Relaxed structures from a DFT study of gaseous MoBr; name: molybdenum monobromide

They can include metastable forms and fragments. An ion may have rearranged or come apart. Learned potentials proposed many of the starting structures.

The neutral form of MoBr (1 Br and 1 Mo atoms, sextet), relaxed in ωB97X-D3(BJ):
2
pbc="F F F"
Mo 1.199 0.001 0.204
Br -1.199 -0.001 -0.204

The cation of MoBr (1 Br and 1 Mo atoms, charge +1, quintet), relaxed in ωB97X-D3(BJ):
2
pbc="F F F"
Mo 1.165 -0.001 0.16
Br -1.165 0.001 -0.16

The anion of MoBr (1 Br and 1 Mo atoms, charge -1, septet), relaxed in ωB97X-D3(BJ):
2
pbc="F F F"
Mo 1.303 -0.034 0.188
Br -1.303 0.034 -0.188
